Relaxed structures from a DFT study of a Ge vacancy near the interface of pseudomorphic Si0.5Ge0.5 on Si(001)

They can include metastable forms and reference structures, such as a clean host or a free molecule. Learned potentials proposed many of the starting structures, and made any amorphous part.

A periodic cell (Ge59Si180, charge +2), relaxed in r2SCAN:
239
Lattice="12.174 0 0 0 12.174 0 0 0 33.1968" pbc="T T T"
Ge 7.916 0.597 0.697
Si 11.597 1.823 0.682
Si 3.05 3.027 0.739
Si 6.678 4.27 0.676
Ge 10.35 5.473 0.669
Ge 1.837 6.676 0.721
Si 5.469 7.967 0.693
Ge 9.122 9.165 0.703
Ge 0.634 10.313 0.703
Si 4.274 11.575 0.733
Ge 0.031 0.023 2.116
Si 3.657 1.213 2.12
Ge 7.252 2.459 2.112
Ge 11.003 3.638 2.109
Si 2.417 4.826 2.12
Ge 6.078 6.116 2.062
Ge 9.787 7.321 2.133
Si 1.227 8.502 2.133
Si 4.896 9.765 2.104
Si 8.483 10.963 2.134
Si 1.866 0.617 3.519
Si 5.453 1.796 3.523
Ge 9.131 3.048 3.521
Si 0.632 4.269 3.534
Ge 4.236 5.481 3.509
Ge 7.907 6.734 3.533
Si 11.633 7.882 3.526
Ge 3.06 9.152 3.514
Si 6.687 10.361 3.519
Ge 10.325 11.557 3.507
Si 6.084 0.001 4.907
Ge 1.227 2.434 4.948
Si 0.024 6.077 4.91
Si 3.648 7.312 4.914
Si 7.287 8.564 4.916
Ge 10.978 9.701 4.917
Si 2.464 11.005 4.911
Ge 9.727 1.215 4.983
Ge 4.87 3.626 4.951
Ge 8.506 4.881 4.971
Si 7.861 0.618 6.326
Ge 1.85 6.679 6.333
Ge 5.476 7.902 6.304
Ge 0.639 10.414 6.332
Si 4.267 11.601 6.278
Si 11.571 1.823 6.367
Si 3.043 3.06 6.364
Si 6.697 4.231 6.358
Ge 10.398 5.486 6.37
Ge 9.115 9.097 6.352
Ge 3.66 1.219 7.745
Si 7.293 2.423 7.708
Si 10.996 3.624 7.738
Ge 4.848 9.784 7.707
Si 12.154 0.034 7.763
Si 2.468 4.856 7.752
Ge 6.086 6.052 7.773
Si 9.721 7.286 7.787
Ge 1.205 8.545 7.766
Ge 8.529 11.005 7.755
Si 1.796 0.605 9.12
Si 5.511 1.874 9.117
Ge 9.14 3.019 9.098
Si 7.916 6.703 9.149
Ge 0.645 4.239 9.159
Si 4.242 5.446 9.162
Ge 11.541 7.905 9.207
Ge 3.054 9.175 9.206
Ge 6.664 10.389 9.181
Si 10.377 11.551 9.155
Si 4.832 3.613 10.529
Ge 8.506 4.871 10.535
Ge 6.052 0.104 10.612
Ge 9.739 1.183 10.574
Si 1.277 2.384 10.55
Si 0.045 6.056 10.574
Ge 3.665 7.27 10.593
Ge 7.309 8.527 10.581
Si 10.931 9.764 10.572
Si 2.419 11.048 10.553
Si 3.142 2.756 11.928
Ge 0.631 10.345 11.944
Si 7.907 0.648 12.018
Ge 11.64 1.775 11.978
Ge 6.633 4.251 11.959
Ge 10.373 5.477 11.951
Si 1.866 6.529 11.967
Si 5.456 8.012 11.975
Si 9.136 9.204 11.966
Ge 4.038 12.059 12.045
Si 2.482 4.646 13.329
Ge 1.27 8.425 13.325
Ge 4.846 9.963 13.308
Si 0.2 0.011 13.416
Si 7.161 2.401 13.393
Ge 10.915 3.612 13.399
Ge 6.024 6.149 13.397
Ge 9.702 7.344 13.352
Si 8.621 11.027 13.353
Si 2.128 0.661 14.713
Si 0.636 4.216 14.733
Si 10.47 11.591 14.739
Ge 5.202 1.747 14.758
Si 9.015 3.03 14.762
Si 4.202 5.428 14.767
Si 7.904 6.674 14.765
Ge 11.572 7.933 14.778
Ge 3.099 9.109 14.768
Ge 6.764 10.429 14.754
Ge 9.739 1.217 16.135
Ge 1.285 2.409 16.135
Si 8.504 4.861 16.136
Si 6.073 0.026 16.186
Si 4.847 3.658 16.165
Ge 0.03 6.043 16.155
Si 3.665 7.252 16.156
Ge 7.317 8.508 16.156
Si 10.977 9.787 16.154
Ge 2.475 10.984 16.172
Si 7.905 0.613 17.548
Si 11.585 1.819 17.535
Si 6.699 4.253 17.514
Si 10.332 5.449 17.518
Si 1.856 6.702 17.548
Si 5.466 7.888 17.536
Si 9.169 9.151 17.531
Si 0.597 10.371 17.545
Si 3.076 3.068 17.576
Si 4.31 11.552 17.585
Si 0.004 0.011 18.911
Si 3.674 1.222 18.914
Si 7.309 2.443 18.898
Si 10.966 3.649 18.892
Si 2.445 4.885 18.925
Si 6.092 6.074 18.896
Si 9.757 7.3 18.874
Si 1.23 8.533 18.891
Si 4.881 9.711 18.918
Si 8.523 10.955 18.898
Si 7.93 6.694 20.245
Si 1.839 0.616 20.267
Si 5.495 1.831 20.276
Si 9.143 3.041 20.261
Si 0.611 4.269 20.265
Si 4.278 5.479 20.277
Si 11.576 7.912 20.251
Si 3.047 9.131 20.271
Si 6.709 10.333 20.269
Si 10.347 11.572 20.268
Si 9.741 1.22 21.63
Si 1.221 2.442 21.626
Si 4.882 3.655 21.638
Si 8.534 4.874 21.618
Si 0.005 6.094 21.626
Si 3.659 7.307 21.632
Si 7.319 8.512 21.626
Si 10.961 9.737 21.617
Si 2.439 10.962 21.629
Si 6.099 12.17 21.625
Si 7.919 0.607 22.992
Si 11.572 1.83 22.988
Si 3.05 3.048 22.99
Si 6.712 4.266 22.99
Si 10.356 5.484 22.988
Si 1.834 6.697 22.99
Si 5.49 7.913 22.989
Si 9.142 9.127 22.988
Si 0.612 10.35 22.985
Si 4.27 11.568 22.986
Si 0.002 0.003 24.349
Si 3.657 1.221 24.348
Si 1.22 8.526 24.349
Si 4.877 9.742 24.347
Si 7.313 2.438 24.351
Si 10.962 3.658 24.35
Si 2.439 4.873 24.353
Si 6.096 6.09 24.353
Si 9.746 7.306 24.355
Si 8.528 10.955 24.35
Si 1.832 0.613 25.708
Si 5.485 1.83 25.708
Si 9.139 3.045 25.713
Si 0.614 4.266 25.713
Si 4.269 5.479 25.712
Si 7.922 6.697 25.716
Si 11.572 7.917 25.716
Si 3.05 9.134 25.706
Si 6.703 10.348 25.711
Si 10.353 11.567 25.713
Si 6.091 0.004 27.069
Si 9.745 1.221 27.077
Si 1.223 2.441 27.072
Si 4.876 3.654 27.073
Si 8.527 4.87 27.077
Si 0.004 6.093 27.078
Si 3.654 7.308 27.068
Si 7.308 8.524 27.075
Si 10.96 9.745 27.078
Si 2.441 10.963 27.067
Si 7.915 0.611 28.433
Si 11.576 1.829 28.435
Si 3.052 3.048 28.433
Si 6.702 4.258 28.438
Si 10.354 5.479 28.438
Si 1.833 6.702 28.436
Si 5.481 7.91 28.428
Si 9.133 9.135 28.438
Si 0.619 10.355 28.43
Si 4.266 11.569 28.429
Si 0.018 0.008 29.797
Si 3.656 1.222 29.794
Si 7.303 2.432 29.803
Si 10.965 3.654 29.8
Si 2.445 4.877 29.795
Si 6.083 6.086 29.794
Si 9.735 7.307 29.796
Si 1.224 8.535 29.794
Si 4.873 9.739 29.783
Si 8.524 10.966 29.8
Si 11.568 7.92 31.143
Si 6.69 10.352 31.15
Si 10.363 11.576 31.148
Si 1.845 0.608 31.169
Si 5.472 1.831 31.166
Si 9.138 3.038 31.156
Si 0.628 4.255 31.155
Si 4.265 5.482 31.168
Si 7.905 6.698 31.155
Si 3.056 9.136 31.155
Si 9.772 1.226 32.523
Si 1.243 2.439 32.534
Si 4.849 3.653 32.539
Si 8.489 4.859 32.504
Si 0.012 6.094 32.487
Si 3.671 7.322 32.522
Si 7.281 8.527 32.512
Si 10.962 9.75 32.498
Si 2.479 10.961 32.53
Si 6.061 12.169 32.517

A periodic cell (Ge59Si180, charge -1, net moment 1 μB), relaxed in r2SCAN:
239
Lattice="12.174 0 0 0 12.174 0 0 0 33.1968" pbc="T T T"
Ge 7.9 0.593 0.701
Si 11.58 1.816 0.686
Si 3.035 3.023 0.738
Si 6.666 4.264 0.678
Ge 10.337 5.469 0.677
Ge 1.824 6.671 0.725
Si 5.457 7.964 0.694
Ge 9.109 9.159 0.71
Ge 0.619 10.311 0.711
Si 4.26 11.572 0.734
Ge 0.016 0.02 2.124
Si 3.645 1.209 2.12
Ge 7.242 2.453 2.116
Ge 10.987 3.626 2.111
Si 2.408 4.817 2.12
Ge 6.067 6.109 2.057
Ge 9.777 7.315 2.139
Si 1.221 8.498 2.134
Si 4.886 9.762 2.103
Si 8.473 10.958 2.134
Si 1.857 0.614 3.524
Si 5.437 1.795 3.525
Ge 9.116 3.043 3.533
Si 0.619 4.257 3.527
Ge 4.225 5.477 3.506
Ge 7.888 6.727 3.533
Si 11.626 7.882 3.526
Ge 3.052 9.149 3.517
Si 6.675 10.359 3.518
Ge 10.308 11.555 3.519
Si 0.017 6.066 4.892
Si 3.645 7.305 4.909
Si 7.274 8.557 4.907
Ge 10.98 9.7 4.919
Si 2.46 11.002 4.913
Si 6.074 12.172 4.901
Ge 9.715 1.213 5
Ge 1.221 2.429 4.952
Ge 4.862 3.625 4.952
Ge 8.486 4.875 4.975
Si 7.835 0.62 6.334
Ge 10.384 5.488 6.349
Ge 1.841 6.654 6.311
Ge 5.467 7.897 6.309
Ge 9.104 9.091 6.335
Ge 0.637 10.418 6.339
Si 4.266 11.593 6.282
Si 11.57 1.818 6.378
Si 3.039 3.057 6.371
Si 6.68 4.224 6.374
Ge 3.666 1.214 7.744
Si 7.262 2.416 7.734
Si 10.982 3.637 7.719
Ge 1.198 8.513 7.731
Ge 4.842 9.776 7.714
Ge 8.526 10.992 7.73
Si 0.001 0.04 7.786
Si 2.457 4.849 7.754
Ge 6.076 6.05 7.787
Si 9.716 7.286 7.77
Si 1.829 0.625 9.147
Ge 9.138 3.014 9.084
Si 7.925 6.703 9.149
Si 10.361 11.55 9.133
Si 5.485 1.858 9.167
Ge 0.616 4.239 9.153
Si 4.229 5.432 9.179
Ge 11.529 7.914 9.186
Ge 3.015 9.153 9.18
Ge 6.682 10.376 9.175
Ge 8.512 4.86 10.526
Si 2.348 10.988 10.53
Ge 6.101 0.065 10.623
Ge 9.796 1.197 10.562
Si 1.202 2.397 10.557
Si 4.797 3.613 10.568
Si 0.031 6.078 10.56
Ge 3.655 7.276 10.589
Ge 7.342 8.523 10.593
Si 10.979 9.789 10.551
Si 7.987 0.611 12.013
Si 2.97 3.022 11.965
Ge 6.65 4.202 11.956
Ge 10.392 5.419 11.952
Si 1.795 6.701 11.972
Si 5.5 7.902 11.97
Si 9.199 9.205 11.96
Ge 0.488 10.707 12.015
Ge 4.152 11.615 11.955
Ge 11.732 1.464 12.051
Ge 10.964 3.485 13.348
Si 2.382 4.864 13.347
Ge 9.734 7.321 13.349
Ge 1.202 8.648 13.268
Ge 4.953 9.774 13.335
Si 3.308 1.16 13.39
Si 7.248 2.374 13.375
Ge 6.053 6.077 13.399
Si 8.849 11.064 13.378
Si 1.306 0.457 14.71
Ge 5.301 1.772 14.73
Si 0.586 4.231 14.738
Ge 6.887 10.435 14.726
Si 9.066 3.018 14.755
Si 4.184 5.454 14.766
Si 7.922 6.664 14.763
Ge 11.587 7.977 14.779
Ge 3.074 9.124 14.765
Si 10.82 11.707 14.761
Ge 9.758 1.199 16.148
Ge 1.169 2.392 16.144
Si 4.823 3.653 16.138
Si 8.511 4.847 16.129
Ge 2.365 11 16.144
Si 6.073 0.004 16.153
Ge 0.003 6.061 16.153
Si 3.64 7.269 16.157
Ge 7.335 8.51 16.154
Si 10.988 9.817 16.174
Si 7.885 0.6 17.527
Si 3.039 3.021 17.525
Si 6.673 4.255 17.489
Si 10.312 5.463 17.529
Si 5.454 7.901 17.519
Si 9.168 9.162 17.534
Si 4.256 11.57 17.515
Si 11.531 1.864 17.601
Si 1.839 6.685 17.552
Si 0.598 10.32 17.597
Si 12.157 0.005 18.915
Si 3.656 1.211 18.895
Si 7.293 2.442 18.876
Si 10.928 3.678 18.939
Si 2.426 4.847 18.897
Si 6.078 6.077 18.877
Si 9.743 7.309 18.883
Si 1.214 8.495 18.929
Si 4.841 9.73 18.877
Si 8.501 10.959 18.899
Si 7.905 6.698 20.24
Si 6.671 10.338 20.248
Si 1.822 0.607 20.26
Si 5.477 1.828 20.256
Si 9.1 3.049 20.272
Si 0.6 4.267 20.273
Si 4.256 5.465 20.252
Si 11.555 7.894 20.274
Si 3.039 9.123 20.271
Si 10.327 11.569 20.268
Si 9.718 1.22 21.629
Si 1.209 2.432 21.624
Si 4.864 3.65 21.625
Si 8.503 4.879 21.624
Si 12.168 6.082 21.643
Si 3.65 7.293 21.622
Si 7.289 8.515 21.614
Si 10.94 9.734 21.62
Si 2.426 10.954 21.625
Si 6.076 12.169 21.614
Si 7.897 0.602 22.987
Si 11.552 1.825 22.984
Si 3.035 3.043 22.984
Si 6.684 4.264 22.99
Si 10.334 5.473 22.99
Si 1.823 6.695 22.992
Si 5.471 7.904 22.985
Si 9.115 9.124 22.981
Si 0.595 10.345 22.982
Si 4.252 11.565 22.983
Si 3.643 1.217 24.346
Si 7.294 2.432 24.347
Si 9.727 7.301 24.349
Si 1.208 8.523 24.348
Si 4.861 9.736 24.342
Si 8.509 10.95 24.347
Si 12.16 12.172 24.346
Si 10.945 3.648 24.351
Si 2.427 4.867 24.351
Si 6.077 6.085 24.356
Si 1.815 0.61 25.705
Si 5.468 1.824 25.709
Si 9.12 3.036 25.712
Si 0.598 4.262 25.71
Si 4.251 5.474 25.714
Si 7.905 6.69 25.715
Si 11.555 7.913 25.71
Si 3.035 9.131 25.706
Si 6.684 10.341 25.709
Si 10.335 11.561 25.71
Si 9.729 1.212 27.076
Si 1.209 2.436 27.071
Si 4.862 3.647 27.075
Si 8.513 4.862 27.076
Si 12.163 6.088 27.075
Si 3.639 7.303 27.069
Si 7.294 8.517 27.074
Si 10.945 9.738 27.075
Si 2.426 10.958 27.066
Si 6.076 12.17 27.069
Si 7.899 0.604 28.434
Si 11.56 1.824 28.434
Si 3.036 3.043 28.434
Si 6.687 4.252 28.439
Si 10.339 5.473 28.438
Si 1.816 6.699 28.437
Si 5.465 7.905 28.43
Si 9.117 9.129 28.438
Si 0.603 10.351 28.429
Si 4.25 11.564 28.43
Si 0.003 0.001 29.797
Si 3.642 1.216 29.796
Si 7.291 2.424 29.804
Si 10.952 3.647 29.8
Si 2.431 4.872 29.797
Si 6.072 6.079 29.796
Si 9.723 7.3 29.797
Si 1.21 8.53 29.795
Si 4.859 9.733 29.785
Si 8.511 10.958 29.8
Si 11.553 7.916 31.147
Si 1.828 0.604 31.171
Si 5.458 1.825 31.167
Si 9.124 3.033 31.158
Si 0.612 4.252 31.158
Si 4.251 5.478 31.171
Si 7.891 6.693 31.159
Si 3.041 9.132 31.158
Si 6.676 10.346 31.152
Si 10.348 11.57 31.15
Si 9.759 1.217 32.523
Si 1.227 2.433 32.536
Si 4.839 3.645 32.54
Si 8.48 4.852 32.507
Si 12.172 6.089 32.491
Si 3.66 7.317 32.524
Si 7.272 8.521 32.514
Si 10.949 9.744 32.502
Si 2.465 10.957 32.533
Si 6.049 12.162 32.517

A periodic cell (Ge59Si180, charge -3, net moment 1 μB), relaxed in r2SCAN:
239
Lattice="12.174 0 0 0 12.174 0 0 0 33.1968" pbc="T T T"
Ge 7.915 0.602 0.71
Si 11.593 1.82 0.691
Si 3.05 3.025 0.749
Si 6.679 4.271 0.69
Ge 10.349 5.473 0.684
Ge 1.838 6.672 0.735
Si 5.47 7.97 0.707
Ge 9.12 9.165 0.717
Ge 0.631 10.314 0.716
Si 4.275 11.578 0.744
Ge 0.036 0.027 2.132
Si 3.668 1.214 2.136
Ge 7.265 2.463 2.134
Ge 11.007 3.631 2.12
Si 2.428 4.82 2.136
Ge 6.087 6.117 2.076
Ge 9.796 7.322 2.148
Si 1.238 8.503 2.144
Si 4.907 9.771 2.118
Si 8.492 10.967 2.145
Si 1.878 0.621 3.537
Si 5.465 1.798 3.546
Si 0.639 4.262 3.542
Ge 4.247 5.479 3.528
Si 11.647 7.888 3.539
Ge 3.07 9.159 3.528
Si 6.699 10.372 3.536
Ge 10.33 11.562 3.53
Ge 9.142 3.055 3.554
Ge 7.913 6.741 3.552
Si 6.108 0.007 4.934
Si 0.038 6.072 4.908
Si 3.667 7.317 4.92
Si 7.313 8.577 4.926
Ge 11.012 9.711 4.933
Si 2.485 11.013 4.93
Ge 9.745 1.219 5.017
Ge 1.245 2.435 4.968
Ge 4.895 3.626 4.979
Ge 8.521 4.895 4.999
Ge 1.861 6.67 6.325
Ge 5.497 7.913 6.309
Si 4.289 11.606 6.304
Si 7.882 0.623 6.371
Si 11.597 1.825 6.401
Si 3.064 3.06 6.393
Si 6.725 4.224 6.4
Ge 10.416 5.51 6.389
Ge 9.147 9.112 6.365
Ge 0.664 10.432 6.362
Si 11.006 3.642 7.743
Ge 4.881 9.785 7.723
Si 0.037 0.054 7.819
Ge 3.683 1.22 7.779
Si 7.321 2.419 7.773
Si 2.484 4.863 7.762
Ge 6.109 6.068 7.781
Si 9.764 7.321 7.818
Ge 1.223 8.528 7.757
Ge 8.597 11.007 7.786
Si 1.846 0.631 9.201
Si 5.524 1.866 9.175
Ge 9.2 2.998 9.157
Ge 0.642 4.255 9.158
Si 4.267 5.448 9.17
Si 7.95 6.717 9.154
Ge 3.056 9.156 9.186
Ge 6.726 10.38 9.181
Si 10.437 11.573 9.219
Ge 11.571 7.974 9.261
Ge 8.531 4.88 10.534
Ge 6.161 0.073 10.618
Si 1.243 2.442 10.584
Si 4.841 3.637 10.555
Si 0.051 6.088 10.57
Ge 3.684 7.271 10.594
Ge 7.371 8.529 10.606
Si 2.417 10.978 10.554
Ge 9.892 1.198 10.692
Si 11.06 9.851 10.691
Ge 4.226 11.624 11.946
Si 8.006 0.628 12.045
Si 3.042 3.023 11.951
Ge 6.672 4.217 11.96
Ge 10.38 5.503 11.955
Si 1.835 6.635 11.973
Si 5.52 7.907 11.98
Si 9.204 9.24 11.995
Ge 11.82 1.681 12.209
Ge 0.698 10.612 12.178
Si 3.28 1.135 13.337
Ge 1.263 8.518 13.303
Ge 4.93 9.758 13.346
Si 7.232 2.386 13.387
Ge 10.927 3.633 13.381
Si 2.396 4.82 13.353
Ge 6.05 6.076 13.407
Ge 9.72 7.361 13.372
Si 8.777 11.06 13.418
Si 0.93 0.32 14.098
Ge 5.262 1.755 14.703
Ge 6.833 10.421 14.743
Si 9.045 3.033 14.762
Si 0.587 4.239 14.764
Si 4.182 5.437 14.77
Si 7.909 6.668 14.774
Ge 11.583 7.976 14.793
Ge 3.075 9.104 14.806
Si 10.699 11.679 14.784
Ge 1.11 2.221 15.94
Ge 2.224 11.092 15.944
Si 4.786 3.621 16.13
Si 8.48 4.846 16.14
Si 6.009 12.169 16.15
Ge 9.696 1.197 16.156
Ge 12.166 6.064 16.166
Si 3.636 7.242 16.169
Ge 7.301 8.5 16.167
Si 10.941 9.806 16.186
Si 2.937 2.962 17.424
Si 4.132 11.554 17.424
Si 7.825 0.595 17.519
Si 11.531 1.848 17.539
Si 6.632 4.241 17.486
Si 10.293 5.45 17.529
Si 5.429 7.885 17.532
Si 9.137 9.138 17.54
Si 0.592 10.335 17.541
Si 1.823 6.682 17.559
Si 3.603 1.196 18.838
Si 2.391 4.799 18.846
Si 4.785 9.746 18.831
Si 7.255 2.432 18.874
Si 10.914 3.645 18.907
Si 6.05 6.059 18.88
Si 9.716 7.292 18.886
Si 1.191 8.512 18.901
Si 8.468 10.953 18.885
Si 12.131 12.171 18.879
Si 1.79 0.599 20.234
Si 5.423 1.814 20.223
Si 4.214 5.436 20.225
Si 7.88 6.68 20.24
Si 6.626 10.334 20.216
Si 10.306 11.564 20.243
Si 9.082 3.034 20.25
Si 0.576 4.252 20.251
Si 11.54 7.893 20.255
Si 3.011 9.121 20.252
Si 9.699 1.209 21.613
Si 1.187 2.421 21.607
Si 4.834 3.633 21.607
Si 8.488 4.861 21.614
Si 12.15 6.074 21.621
Si 3.621 7.278 21.593
Si 7.257 8.513 21.591
Si 10.918 9.731 21.602
Si 2.402 10.952 21.608
Si 6.044 12.164 21.59
Si 7.872 0.595 22.965
Si 11.533 1.818 22.971
Si 3.011 3.034 22.974
Si 6.662 4.248 22.972
Si 10.319 5.465 22.976
Si 1.803 6.688 22.976
Si 5.444 7.892 22.963
Si 9.09 9.12 22.961
Si 0.574 10.341 22.968
Si 4.229 11.558 22.969
Si 3.628 1.21 24.337
Si 7.278 2.423 24.334
Si 10.933 3.643 24.341
Si 2.412 4.862 24.34
Si 6.061 6.076 24.337
Si 9.711 7.298 24.332
Si 1.192 8.518 24.334
Si 4.843 9.726 24.326
Si 8.491 10.945 24.331
Si 12.146 12.167 24.337
Si 1.802 0.605 25.7
Si 5.455 1.818 25.701
Si 9.107 3.031 25.702
Si 0.587 4.258 25.704
Si 4.239 5.47 25.704
Si 7.891 6.684 25.701
Si 11.541 7.909 25.699
Si 3.021 9.126 25.697
Si 6.669 10.334 25.696
Si 10.32 11.557 25.699
Si 9.722 1.209 27.069
Si 1.203 2.434 27.067
Si 4.856 3.645 27.068
Si 8.506 4.859 27.067
Si 12.156 6.087 27.068
Si 3.633 7.301 27.063
Si 7.287 8.513 27.065
Si 10.938 9.736 27.067
Si 2.42 10.955 27.061
Si 6.069 12.164 27.061
Si 7.894 0.601 28.429
Si 11.555 1.822 28.43
Si 3.032 3.042 28.433
Si 6.683 4.251 28.435
Si 10.334 5.472 28.432
Si 1.812 6.697 28.433
Si 5.461 7.903 28.427
Si 9.113 9.126 28.432
Si 0.598 10.349 28.426
Si 4.246 11.562 28.428
Si 0.005 0.003 29.797
Si 3.645 1.216 29.796
Si 7.293 2.424 29.802
Si 10.954 3.648 29.799
Si 2.433 4.873 29.798
Si 6.074 6.079 29.796
Si 9.724 7.299 29.796
Si 1.212 8.531 29.796
Si 4.862 9.733 29.786
Si 8.512 10.957 29.798
Si 11.557 7.916 31.15
Si 1.833 0.605 31.174
Si 5.463 1.827 31.171
Si 9.127 3.035 31.16
Si 0.616 4.252 31.16
Si 4.257 5.479 31.176
Si 7.895 6.694 31.162
Si 3.045 9.133 31.162
Si 6.681 10.349 31.156
Si 10.351 11.571 31.151
Si 9.77 1.221 32.526
Si 1.24 2.436 32.542
Si 4.851 3.648 32.548
Si 8.489 4.855 32.512
Si 0.01 6.091 32.495
Si 3.672 7.32 32.532
Si 7.28 8.524 32.52
Si 10.958 9.747 32.504
Si 2.477 10.961 32.538
Si 6.061 12.168 32.524
